Relaxed structures: Im-3 IrAs3(100) on F-43m AlSb(100)

1 cell of IrAs3(100) on 4 of AlSb(100), with [001] along [01-1]; the film is strained by +2.7% and +2.7% in the plane and −1.1% along its normal. The learned potential PET-MAD placed the film on the substrate, for up to three pairs of terminations. DFT then relaxed up to 6 Å on each side of the interface, with the rest of the substrate held and the rest of the film rigid, and the same atoms of each slab alone.

The interface (32 Al, 72 As, 24 Ir and 32 Sb atoms), relaxed in r2SCAN+rVV10:
160
Lattice="0 8.7189 0 -8.7189 0 0 0 0 64" pbc="T T F"
Sb -2.275 0.003 7.017
Sb -6.635 4.363 7.017
Al -2.163 1.557 9.025
Al -6.527 2.814 9.031
Al -6.522 5.917 9.025
Al -2.167 7.173 9.031
Sb -8.706 2.181 10.426
Sb -4.342 2.196 10.42
Sb -4.346 6.54 10.426
Sb -8.702 6.556 10.42
Al -8.699 0.006 11.983
Al -4.381 0.01 11.971
Al -4.339 4.366 11.983
Al -0.022 4.369 11.971
Sb -6.539 0 13.511
Sb -2.18 0 13.511
Sb -6.539 4.359 13.511
Sb -2.18 4.359 13.511
Al -6.539 2.18 15.052
Al -2.18 2.18 15.052
Al -6.539 6.539 15.052
Al -2.18 6.539 15.052
Sb -4.359 2.18 16.593
Sb 0 2.18 16.593
Sb -4.359 6.539 16.593
Sb 0 6.539 16.593
Al -4.359 0 18.135
Al 0 0 18.135
Al -4.359 4.359 18.135
Al 0 4.359 18.135
Sb -6.539 0 19.676
Sb -2.18 0 19.676
Sb -6.539 4.359 19.676
Sb -2.18 4.359 19.676
Al -6.539 2.18 21.217
Al -2.18 2.18 21.217
Al -6.539 6.539 21.217
Al -2.18 6.539 21.217
Sb -4.359 2.18 22.759
Sb 0 2.18 22.759
Sb -4.359 6.539 22.759
Sb 0 6.539 22.759
Al -4.359 0 24.3
Al 0 0 24.3
Al -4.359 4.359 24.3
Al 0 4.359 24.3
Sb -6.539 0 25.841
Sb -2.18 0 25.841
Sb -6.539 4.359 25.841
Sb -2.18 4.359 25.841
Al -6.597 2.178 27.376
Al -2.281 2.199 27.413
Al -6.348 6.499 27.414
Al -2.193 6.546 27.383
Sb -0.046 2.591 28.834
Sb -8.631 7.019 28.771
Sb -4.484 1.936 28.934
Sb -4.245 6.318 29.075
Al -0.27 0.436 30.349
Al -4.045 3.991 30.583
Al -4.475 8.49 30.681
Sb -0.668 5.578 31.048
Al -8.45 3.188 31.591
As -2.324 0.297 31.754
As -2.153 2.746 31.819
Sb -6.843 0.934 31.963
As -4.874 4.516 32.908
As -4.907 7.173 32.957
As -8.001 5.868 33.37
As -1.759 5.848 33.575
Ir -7.057 3.561 33.84
Ir -2.743 3.662 34.025
Ir -7.012 8.032 34.043
Ir -2.743 8.01 34.003
As -0.527 0.171 34.748
As -3.634 1.474 34.797
As -0.535 2.739 34.758
As -6.128 1.46 34.872
As -6.239 4.528 36.014
As -3.62 4.572 36.074
As -6.23 7.033 36.071
As -3.632 7.072 36.072
As -0.56 0.135 37.252
As -0.555 2.774 37.262
As -6.173 1.455 37.433
As -3.651 1.456 37.387
Ir -7.104 7.993 38.15
Ir -7.104 3.634 38.15
Ir -2.745 3.635 38.15
Ir -2.745 7.994 38.15
As -8.019 5.814 38.95
As -1.83 5.814 38.95
As -4.925 4.489 39.013
As -4.924 7.14 39.012
As -7.968 0.202 40.25
As -1.88 2.707 40.25
As -1.88 0.201 40.251
As -7.968 2.708 40.251
As -4.925 4.489 41.489
As -4.925 7.14 41.489
As -8.019 5.814 41.55
As -1.829 5.814 41.551
Ir -7.104 3.635 42.351
Ir -2.744 3.634 42.35
Ir -7.105 7.995 42.351
Ir -2.745 7.993 42.351
As -0.566 0.129 43.213
As -6.189 1.455 43.15
As -3.659 1.454 43.15
As -0.565 2.78 43.213
As -6.239 4.561 44.452
As -3.608 4.561 44.451
As -6.239 7.067 44.45
As -3.609 7.067 44.452
As -0.565 0.129 45.689
As -0.566 2.78 45.689
As -6.188 1.454 45.751
As -3.659 1.455 45.751
Ir -7.104 3.634 46.551
Ir -2.745 3.635 46.551
Ir -7.104 7.993 46.551
Ir -2.745 7.994 46.551
As -4.925 4.489 47.414
As -8.019 5.814 47.351
As -1.83 5.814 47.351
As -4.924 7.14 47.413
As -7.968 0.202 48.651
As -1.88 0.201 48.652
As -7.968 2.708 48.652
As -1.88 2.707 48.651
As -4.925 4.489 49.89
As -4.925 7.14 49.89
As -8.019 5.814 49.952
As -1.829 5.814 49.952
Ir -7.104 3.635 50.752
Ir -2.744 3.634 50.751
Ir -7.105 7.995 50.752
Ir -2.745 7.993 50.752
As -6.189 1.455 51.551
As -3.659 1.454 51.551
As -0.559 0.142 51.652
As -0.561 2.767 51.651
As -6.229 4.563 52.817
As -3.645 4.559 52.801
As -6.23 7.068 52.817
As -3.647 7.073 52.801
As -6.176 1.457 54.149
As -0.571 0.166 54.164
As -3.664 1.457 54.159
As -0.572 2.746 54.164
Ir -2.784 3.706 54.806
Ir -2.784 7.926 54.807
Ir -7.074 3.656 54.929
Ir -7.076 7.976 54.928
As -8.111 5.816 55.279
As -1.729 5.817 55.305
As -4.898 4.601 55.673
As -4.899 7.032 55.669
As -7.761 0.342 57.077
As -7.763 2.58 57.079

The strained slab of Im-3 IrAs3(100) alone (72 As and 24 Ir atoms), relaxed in r2SCAN+rVV10:
96
Lattice="0 8.7189 0 -8.7189 0 0 0 0 38.4" pbc="T T F"
As -2.052 0.347 6.611
As -2.046 2.597 6.612
As -5 4.63 7.987
As -4.999 7.036 7.978
As -8.17 5.832 8.237
As -1.781 5.832 8.429
Ir -2.812 3.672 8.73
Ir -2.811 7.992 8.731
Ir -7.127 3.713 8.822
Ir -7.125 7.951 8.822
As -0.63 0.189 9.482
As -6.231 1.473 9.48
As -3.734 1.472 9.491
As -0.632 2.755 9.482
As -6.302 4.574 10.839
As -3.715 4.585 10.823
As -6.3 7.09 10.839
As -3.713 7.081 10.822
As -0.657 0.161 11.992
As -0.657 2.783 11.993
As -6.266 1.472 12.086
As -3.744 1.473 12.093
Ir -7.193 3.651 12.9
Ir -2.834 3.653 12.9
Ir -7.193 8.011 12.899
Ir -2.834 8.012 12.9
As -8.107 5.832 13.699
As -1.918 5.832 13.699
As -5.014 4.506 13.762
As -5.013 7.157 13.762
As -8.056 0.219 14.999
As -1.968 0.219 15
As -8.057 2.725 15
As -1.968 2.725 14.999
As -5.013 4.506 16.238
As -5.014 7.157 16.238
As -8.107 5.832 16.3
As -1.918 5.831 16.3
Ir -7.193 3.652 17.1
Ir -2.833 3.652 17.1
Ir -7.193 8.012 17.1
Ir -2.833 8.011 17.1
As -6.278 1.473 17.9
As -3.748 1.472 17.9
As -0.654 0.147 17.963
As -0.653 2.798 17.962
As -6.328 4.578 19.201
As -3.697 4.579 19.2
As -6.328 7.085 19.2
As -3.697 7.085 19.201
As -0.654 0.147 20.439
As -0.654 2.798 20.439
As -6.277 1.472 20.501
As -3.748 1.472 20.5
Ir -7.193 3.651 21.301
Ir -2.834 3.653 21.301
Ir -7.193 8.011 21.3
Ir -2.834 8.012 21.301
As -8.107 5.832 22.1
As -1.918 5.832 22.1
As -5.014 4.506 22.163
As -5.013 7.157 22.163
As -8.056 0.219 23.401
As -1.968 0.219 23.402
As -8.057 2.725 23.401
As -1.968 2.725 23.4
As -5.013 4.506 24.639
As -5.014 7.157 24.639
As -8.107 5.832 24.701
As -1.918 5.831 24.701
Ir -7.193 3.652 25.502
Ir -2.833 3.652 25.501
Ir -7.193 8.012 25.501
Ir -2.833 8.011 25.502
As -6.278 1.473 26.301
As -3.748 1.472 26.301
As -0.648 0.16 26.402
As -0.649 2.785 26.401
As -6.318 4.58 27.567
As -3.734 4.576 27.55
As -6.319 7.086 27.567
As -3.736 7.091 27.551
As -0.66 0.184 28.913
As -6.264 1.475 28.898
As -3.753 1.475 28.909
As -0.66 2.764 28.913
Ir -2.873 3.724 29.556
Ir -2.872 7.944 29.556
Ir -7.162 3.673 29.678
Ir -7.164 7.994 29.677
As -8.2 5.834 30.029
As -1.818 5.834 30.055
As -4.987 4.619 30.423
As -4.988 7.05 30.419
As -7.85 0.36 31.826
As -7.851 2.598 31.828

The interface (32 Al, 72 As, 24 Ir and 32 Sb atoms), relaxed in r2SCAN+rVV10:
160
Lattice="0 8.7189 0 -8.7189 0 0 0 0 64" pbc="T T F"
Sb -6.259 0.012 7.76
Sb -2.444 0.012 7.754
Sb -6.804 4.372 7.754
Sb -1.899 4.371 7.76
Al -8.712 0.039 8.493
Al -4.352 4.399 8.493
Al -6.523 2.194 9.34
Al -2.176 2.189 9.341
Al -6.535 6.549 9.341
Al -2.163 6.553 9.34
Sb -8.709 2.143 10.932
Sb -4.35 2.217 10.938
Sb -4.349 6.503 10.932
Sb -8.709 6.577 10.938
Al -4.359 0 12.47
Al 0 0 12.47
Al -4.359 4.359 12.47
Al 0 4.359 12.47
Sb -6.539 0 14.011
Sb -2.18 0 14.011
Sb -6.539 4.359 14.011
Sb -2.18 4.359 14.011
Al -6.539 2.18 15.553
Al -2.18 2.18 15.553
Al -6.539 6.539 15.553
Al -2.18 6.539 15.553
Sb -4.359 2.18 17.094
Sb 0 2.18 17.094
Sb -4.359 6.539 17.094
Sb 0 6.539 17.094
Al -4.359 0 18.635
Al 0 0 18.635
Al -4.359 4.359 18.635
Al 0 4.359 18.635
Sb -6.539 0 20.177
Sb -2.18 0 20.177
Sb -6.539 4.359 20.177
Sb -2.18 4.359 20.177
Al -6.539 2.18 21.718
Al -2.18 2.18 21.718
Al -6.539 6.539 21.718
Al -2.18 6.539 21.718
Sb -4.359 2.18 23.259
Sb 0 2.18 23.259
Sb -4.359 6.539 23.259
Sb 0 6.539 23.259
Al -4.359 0 24.8
Al 0 0 24.8
Al -4.359 4.359 24.8
Al 0 4.359 24.8
Sb -6.562 4.341 26.346
Sb -2.161 4.363 26.302
Sb -2.192 0.078 26.352
Sb -6.521 8.669 26.377
Al -2.307 6.561 27.782
Al -6.468 2.154 27.886
Al -2.162 2.26 27.937
Al -6.436 6.482 27.952
Sb -0.1 6.598 29.287
Sb -8.647 2.326 29.437
Sb -4.269 5.886 29.399
Sb -4.337 2.175 29.509
Al -4.304 8.357 30.332
As -8.694 0.06 30.97
Al -0.309 4.516 30.988
As -6.49 7.865 31.372
As -1.986 2.627 32.187
As -4.579 2.631 32.276
As -3.231 8.223 32.549
As -3.241 5.79 32.767
Ir -5.45 0.473 33.227
Ir -1.065 0.502 33.153
Ir -5.386 4.798 33.233
Ir -1.128 4.804 33.221
As -0.19 7.001 33.924
As -7.616 1.405 33.963
As -7.62 3.91 33.951
As -6.332 6.993 33.992
As -1.992 1.308 35.249
As -4.508 1.31 35.27
As -4.519 3.9 35.285
As -2.022 3.881 35.288
As -0.227 6.998 36.444
As -6.318 6.998 36.488
As -7.628 1.381 36.561
As -7.63 3.905 36.57
Ir -5.446 0.456 37.353
Ir -1.087 0.457 37.353
Ir -5.445 4.815 37.352
Ir -1.086 4.816 37.353
As -4.591 2.635 38.215
As -1.94 2.636 38.215
As -3.266 5.73 38.152
As -3.266 8.26 38.152
As -6.372 5.679 39.453
As -0.16 5.68 39.453
As -6.372 8.31 39.453
As -0.159 8.31 39.452
As -4.591 2.636 40.691
As -1.94 2.636 40.691
As -3.266 5.73 40.753
As -3.265 8.259 40.753
Ir -5.445 0.456 41.553
Ir -1.086 0.456 41.553
Ir -5.446 4.816 41.553
Ir -1.087 4.816 41.553
As -7.625 1.371 42.353
As -7.626 3.901 42.353
As -6.3 6.996 42.416
As -0.232 6.995 42.415
As -4.519 1.32 43.654
As -2.013 1.32 43.653
As -4.519 3.95 43.653
As -2.013 3.95 43.654
As -6.3 6.995 44.892
As -0.232 6.996 44.892
As -7.625 1.371 44.954
As -7.625 3.9 44.954
Ir -5.446 0.456 45.754
Ir -1.087 0.457 45.754
Ir -5.445 4.815 45.753
Ir -1.086 4.816 45.754
As -4.591 2.635 46.616
As -1.94 2.636 46.616
As -3.266 5.73 46.553
As -3.266 8.26 46.553
As -6.372 5.679 47.854
As -0.16 5.68 47.855
As -6.372 8.31 47.855
As -0.159 8.31 47.853
As -4.591 2.636 49.092
As -1.94 2.636 49.092
As -3.266 5.73 49.154
As -3.265 8.259 49.154
Ir -5.445 0.456 49.955
Ir -1.086 0.456 49.954
Ir -5.446 4.816 49.954
Ir -1.087 4.816 49.955
As -7.625 1.371 50.754
As -7.626 3.901 50.754
As -6.313 6.99 50.855
As -0.219 6.991 50.854
As -4.525 1.359 52.004
As -2.01 1.357 52.003
As -4.52 3.942 52.02
As -2.014 3.941 52.02
As -7.628 1.376 53.362
As -7.628 3.887 53.351
As -6.337 7.001 53.366
As -0.198 7.002 53.367
Ir -5.378 0.495 54.009
Ir -1.158 0.496 54.009
Ir -5.428 4.787 54.13
Ir -1.108 4.785 54.131
As -3.268 5.822 54.482
As -3.268 8.159 54.508
As -4.484 2.61 54.872
As -2.053 2.609 54.876
As -6.513 5.472 56.279
As -0.032 5.474 56.282
